Relaxed structures: Pmn21 WTe2(001) on F-43m BeSe(110)

5 cells of WTe2(001) on 6 of BeSe(110), with [010] along [1-1-2]; the film is strained by +2.1% and +0.5% in the plane and −1.6% along its normal. The learned potential PET-MAD placed the film on the substrate, for up to three pairs of terminations. DFT then relaxed up to 6 Å on each side of the interface, with the rest of the substrate held and the rest of the film rigid, and the same atoms of each slab alone.

The interface (60 Be, 60 Se, 40 Te and 20 W atoms), relaxed in r2SCAN+rVV10:
180
Lattice="3.6455 5.1555 0 -14.582 10.311 0 0 0 44.8" pbc="T T F"
Se 0.002 1.208 6.914
Se -7.289 6.363 6.914
Se -3.643 6.363 6.914
Se 0.002 6.363 6.914
Se -10.934 11.519 6.914
Se -7.289 11.519 6.914
Be -1.821 2.209 7.462
Be -9.112 7.365 7.462
Be -5.466 7.365 7.462
Be -1.821 7.365 7.462
Be -12.757 12.52 7.462
Be -9.112 12.52 7.462
Be 0.003 0.011 8.792
Be -7.288 5.167 8.792
Be -3.643 5.167 8.792
Be 0.003 5.167 8.792
Be -10.934 10.322 8.792
Be -7.288 10.322 8.792
Se -5.467 3.871 8.854
Se -1.821 3.871 8.854
Se 1.824 3.871 8.854
Se -12.758 9.027 8.854
Se -9.112 9.027 8.854
Se -5.467 9.027 8.854
Se 0.001 1.28 10.661
Be -1.821 2.573 10.683
Se -7.29 6.436 10.661
Se -3.645 6.436 10.661
Se 0.001 6.436 10.661
Be -9.112 7.729 10.683
Be -5.467 7.729 10.683
Be -1.821 7.729 10.683
Se -10.936 11.591 10.661
Se -7.29 11.591 10.661
Be -12.758 12.884 10.683
Be -9.112 12.884 10.683
Be 0 0 12.483
Se -5.468 3.867 12.483
Se -1.823 3.867 12.483
Se 1.823 3.867 12.483
Be -7.291 5.155 12.483
Be -3.646 5.155 12.483
Be 0 5.155 12.483
Se -12.759 9.022 12.483
Se -9.114 9.022 12.483
Se -5.468 9.022 12.483
Be -10.937 10.311 12.483
Be -7.291 10.311 12.483
Se 0 1.289 14.306
Be -1.823 2.578 14.306
Be 1.823 2.578 14.306
Se -7.291 6.444 14.306
Se -3.646 6.444 14.306
Se 0 6.444 14.306
Be -9.114 7.733 14.306
Be -5.468 7.733 14.306
Be -1.823 7.733 14.306
Se -10.937 11.6 14.306
Se -7.291 11.6 14.306
Be -9.114 12.889 14.306
Be 0 0 16.128
Se -5.468 3.867 16.128
Se -1.823 3.867 16.128
Se 1.823 3.867 16.128
Be -7.291 5.155 16.128
Be -3.646 5.155 16.128
Be 0 5.155 16.128
Se -12.759 9.022 16.128
Se -9.114 9.022 16.128
Se -5.468 9.022 16.128
Be -10.937 10.311 16.128
Be -7.291 10.311 16.128
Se 0 1.289 17.951
Be -1.823 2.578 17.951
Be 1.823 2.578 17.951
Se -7.291 6.444 17.951
Se -3.646 6.444 17.951
Se 0 6.444 17.951
Be -9.114 7.733 17.951
Be -5.468 7.733 17.951
Be -1.823 7.733 17.951
Se -10.937 11.6 17.951
Se -7.291 11.6 17.951
Be -9.114 12.889 17.951
Se -1.822 3.856 19.784
Se 1.823 3.859 19.764
Be -3.646 5.152 19.762
Be -0.002 5.155 19.758
Se -9.113 9.009 19.781
Se -5.468 9.011 19.776
Se -1.824 9.01 19.785
Be -10.932 10.306 19.757
Be -7.292 10.307 19.758
Be -3.646 10.307 19.759
Se -9.114 14.168 19.781
Be -10.936 15.463 19.753
Se 0.004 1.302 21.58
Se -3.646 6.449 21.601
Se -7.293 6.455 21.591
Se -0.001 6.459 21.593
Be -5.471 7.744 21.645
Se -10.93 11.605 21.587
Se -7.297 11.616 21.587
Be -12.75 12.894 21.615
Be -1.819 2.591 21.663
Be -9.117 7.747 21.658
Be -1.828 7.75 21.667
Be -9.114 12.91 21.662
Be -3.645 4.809 23.021
Be 0.001 4.812 22.992
Be -10.94 9.975 23.013
Be -7.308 9.983 23.002
Be -3.643 9.98 23.014
Be -10.919 15.135 22.994
Se -1.814 3.792 23.545
Se 1.839 3.792 23.465
Se -9.121 8.951 23.534
Se -5.482 8.969 23.498
Se -9.112 14.114 23.545
Se -1.828 8.951 23.551
Te -4.521 7.949 26.915
Te -7.46 10.043 26.862
Te -10.427 12.092 26.855
Te 1.238 3.868 26.956
Te -1.63 5.923 26.952
Te -7.796 6.45 27.473
Te -10.741 8.52 27.457
Te -13.679 10.598 27.495
Te -1.99 2.347 27.558
Te -4.875 4.403 27.551
W -6.362 8.516 28.819
W -9.29 10.575 28.795
W -12.195 12.624 28.846
W -0.544 4.395 28.913
W -3.444 6.455 28.897
W -6.522 11.372 29.022
W -9.458 13.434 29.019
W 2.207 5.191 29.104
W -0.693 7.254 29.122
W -3.603 9.312 29.073
Te -8.73 8.273 30.339
Te 0.038 2.075 30.413
Te -2.896 4.153 30.441
Te -5.823 6.225 30.393
Te -11.638 10.313 30.35
Te -5.438 9.856 30.994
Te -8.343 11.901 30.965
Te -11.235 13.953 31.011
Te 0.421 5.73 31.072
Te -2.512 7.809 31.056
Te -1.294 3.319 33.979
Te -4.21 5.381 33.979
Te -7.127 7.444 33.979
Te -10.043 9.506 33.979
Te -12.959 11.568 33.979
Te 1.967 4.842 34.611
Te -0.949 6.904 34.611
Te -3.866 8.966 34.611
Te -6.782 11.028 34.611
Te -9.698 13.091 34.611
W 0.513 2.781 35.931
W -2.404 4.843 35.931
W -5.32 6.906 35.931
W -8.236 8.968 35.931
W -11.153 11.03 35.931
W -2.235 1.99 36.143
W -5.151 4.053 36.143
W -8.068 6.115 36.143
W -10.984 8.177 36.143
W -13.9 10.239 36.143
Te -0.04 5.093 37.485
Te -2.957 7.155 37.485
Te -5.873 9.217 37.485
Te -8.789 11.279 37.485
Te -11.706 13.341 37.485
Te -0.426 1.459 38.098
Te -3.343 3.522 38.098
Te -6.259 5.584 38.098
Te -9.175 7.646 38.098
Te -12.092 9.708 38.098

The strained slab of Pmn21 WTe2(001) alone (40 Te and 20 W atoms), relaxed in r2SCAN+rVV10:
60
Lattice="3.6455 5.1555 0 -14.582 10.311 0 0 0 25.6" pbc="T T F"
Te 1.286 3.862 7.178
Te -1.63 5.926 7.184
Te -4.548 7.986 7.177
Te -7.465 10.045 7.172
Te -10.382 12.108 7.174
Te -1.971 2.35 7.789
Te -4.887 4.412 7.788
Te -7.804 6.471 7.783
Te -10.722 8.534 7.78
Te -13.639 10.599 7.785
W -0.517 4.398 9.13
W -3.442 6.466 9.129
W -6.359 8.525 9.123
W -9.271 10.582 9.12
W -12.185 12.646 9.125
W 2.228 5.2 9.343
W -0.684 7.262 9.347
W -3.601 9.32 9.342
W -6.517 11.38 9.336
W -9.44 13.448 9.338
Te 0.038 2.093 10.664
Te -2.88 4.158 10.666
Te -5.8 6.22 10.663
Te -8.716 8.279 10.66
Te -11.63 10.341 10.66
Te 0.424 5.737 11.298
Te -2.493 7.799 11.297
Te -5.411 9.859 11.292
Te -8.328 11.92 11.287
Te -11.243 13.984 11.293
Te -1.262 3.351 14.26
Te -4.178 5.413 14.26
Te -7.095 7.476 14.26
Te -10.011 9.538 14.26
Te -12.928 11.6 14.26
Te 1.999 4.874 14.893
Te -0.917 6.936 14.893
Te -3.834 8.998 14.893
Te -6.75 11.06 14.893
Te -9.667 13.122 14.893
W 0.544 2.813 16.212
W -2.372 4.875 16.212
W -5.288 6.938 16.212
W -8.205 9 16.212
W -11.121 11.062 16.212
W -2.203 2.022 16.425
W -5.119 4.085 16.425
W -8.036 6.147 16.425
W -10.952 8.209 16.425
W -13.869 10.271 16.425
Te -0.008 5.124 17.766
Te -2.925 7.187 17.766
Te -5.841 9.249 17.766
Te -8.758 11.311 17.766
Te -11.674 13.373 17.766
Te -0.394 1.491 18.379
Te -3.311 3.553 18.379
Te -6.227 5.616 18.379
Te -9.144 7.678 18.379
Te -12.06 9.74 18.379
